Relaxed structures from a DFT study of HCHO adsorbed on Al-terminated γ-TiAl(110)

They can include metastable forms and reference structures, such as a clean host or a free molecule. Learned potentials proposed many of the starting structures, and made any amorphous part.

A slab (Al48CH2OTi36), relaxed in rev-vdW-DF2 with the first 48 atoms held:
88
Lattice="12.1905 0 0 -4.0635 11.2331 0 0 0 22.5" pbc="T T F"
Al 0 1.404 6
Al 4.064 1.404 6
Al 8.127 1.404 6
Al 0 4.212 6
Al 4.064 4.212 6
Al 8.127 4.212 6
Al 0 7.021 6
Al 4.064 7.021 6
Al 8.127 7.021 6
Al 0 9.829 6
Al 4.064 9.829 6
Al 8.127 9.829 6
Ti 2.032 0 7.404
Ti 6.095 0 7.404
Ti 10.159 0 7.404
Ti 2.032 2.808 7.404
Ti 6.095 2.808 7.404
Ti 10.159 2.808 7.404
Ti -2.032 5.617 7.404
Ti 2.032 5.617 7.404
Ti 6.095 5.617 7.404
Ti -2.032 8.425 7.404
Ti 2.032 8.425 7.404
Ti 6.095 8.425 7.404
Al 0 1.404 8.808
Al 4.064 1.404 8.808
Al 8.127 1.404 8.808
Al 0 4.212 8.808
Al 4.064 4.212 8.808
Al 8.127 4.212 8.808
Al 0 7.021 8.808
Al 4.064 7.021 8.808
Al 8.127 7.021 8.808
Al 0 9.829 8.808
Al 4.064 9.829 8.808
Al 8.127 9.829 8.808
Ti 2.032 0 10.212
Ti 6.095 0 10.212
Ti 10.159 0 10.212
Ti 2.032 2.808 10.212
Ti 6.095 2.808 10.212
Ti 10.159 2.808 10.212
Ti -2.032 5.617 10.212
Ti 2.032 5.617 10.212
Ti 6.095 5.617 10.212
Ti -2.032 8.425 10.212
Ti 2.032 8.425 10.212
Ti 6.095 8.425 10.212
Al -0.002 1.411 11.636
Al 4.066 1.399 11.625
Al 8.13 1.393 11.63
Al 0.001 4.212 11.638
Al 4.065 4.202 11.623
Al 8.128 4.224 11.624
Al 0.004 7.014 11.628
Al 4.064 7.032 11.63
Al 8.126 7.026 11.633
Al 4.065 9.829 11.648
Al 8.113 9.831 11.64
Al -0.001 9.827 11.665
Ti 2.022 0.002 13.031
Ti 6.128 2.804 13.009
Ti 10.119 2.829 13.03
Ti 2.076 5.597 13.026
Ti 6.069 5.617 13.013
Ti -2.034 8.423 13.033
Ti 10.182 0.014 13.077
Ti 2.045 2.782 13.065
Ti -2.041 5.645 13.067
Ti 2.011 8.418 13.072
Ti 6.113 8.422 13.077
Ti 2.011 11.228 13.071
Al 4.122 1.426 14.338
Al 0.002 4.216 14.346
Al 0.056 6.982 14.339
Al 8.125 1.404 14.354
Al -0.054 1.451 14.365
Al 4.087 4.201 14.352
Al 8.109 4.22 14.355
Al 4.068 7.019 14.354
Al 8.069 6.991 14.366
Al 4.058 9.829 14.367
Al 7.941 9.834 14.518
O -2.327 9.829 14.581
Al 0.349 9.823 14.709
C -1.414 9.829 15.762
H -1.658 8.93 16.355
H -1.655 10.729 16.353

A slab (Al48CH2OTi36), relaxed in rev-vdW-DF2 with the first 48 atoms held:
88
Lattice="12.1905 0 0 -4.0635 11.2331 0 0 0 22.5" pbc="T T F"
Al 0 1.404 6
Al 4.064 1.404 6
Al 8.127 1.404 6
Al 0 4.212 6
Al 4.064 4.212 6
Al 8.127 4.212 6
Al 0 7.021 6
Al 4.064 7.021 6
Al 8.127 7.021 6
Al 0 9.829 6
Al 4.064 9.829 6
Al 8.127 9.829 6
Ti 2.032 0 7.404
Ti 6.095 0 7.404
Ti 10.159 0 7.404
Ti 2.032 2.808 7.404
Ti 6.095 2.808 7.404
Ti 10.159 2.808 7.404
Ti -2.032 5.617 7.404
Ti 2.032 5.617 7.404
Ti 6.095 5.617 7.404
Ti -2.032 8.425 7.404
Ti 2.032 8.425 7.404
Ti 6.095 8.425 7.404
Al 0 1.404 8.808
Al 4.064 1.404 8.808
Al 8.127 1.404 8.808
Al 0 4.212 8.808
Al 4.064 4.212 8.808
Al 8.127 4.212 8.808
Al 0 7.021 8.808
Al 4.064 7.021 8.808
Al 8.127 7.021 8.808
Al 0 9.829 8.808
Al 4.064 9.829 8.808
Al 8.127 9.829 8.808
Ti 2.032 0 10.212
Ti 6.095 0 10.212
Ti 10.159 0 10.212
Ti 2.032 2.808 10.212
Ti 6.095 2.808 10.212
Ti 10.159 2.808 10.212
Ti -2.032 5.617 10.212
Ti 2.032 5.617 10.212
Ti 6.095 5.617 10.212
Ti -2.032 8.425 10.212
Ti 2.032 8.425 10.212
Ti 6.095 8.425 10.212
Al 0.003 1.432 11.617
Al 4.058 1.422 11.642
Al 8.139 1.366 11.619
Al 0.012 4.24 11.645
Al 8.134 4.196 11.605
Al 0.004 7.013 11.647
Al 8.127 7.019 11.618
Al -0.017 9.841 11.628
Al 4.059 9.805 11.645
Al 8.132 9.829 11.613
Al 4.058 4.233 11.655
Al 4.055 7.018 11.709
Ti 1.98 0.055 13.002
Ti 6.187 2.738 13.011
Ti 10.141 2.8 13
Ti 6.155 5.558 13.045
Ti 10.1 5.606 13.023
Ti -2.04 8.438 13.025
Ti 6.134 8.421 13.049
Ti 6.148 11.218 13.012
Ti 2.006 2.895 13.064
Ti 1.913 8.467 13.124
Ti 2.014 11.186 13.072
Ti 2.071 5.709 13.34
Al 8.172 1.346 14.349
Al -0.011 1.436 14.347
Al 4.033 1.41 14.338
Al 4.242 4.098 14.336
Al 4.151 9.819 14.338
Al 8.147 9.84 14.348
Al -0.102 4.215 14.361
Al 8.152 4.168 14.354
Al -0.24 7.006 14.4
Al 8.134 7.016 14.36
Al -0.144 9.905 14.358
Al 4.501 6.942 14.563
O 2.852 6.334 15.184
C 1.763 7.255 15.179
H 2.174 8.322 15.162
H 1.254 7.209 16.166
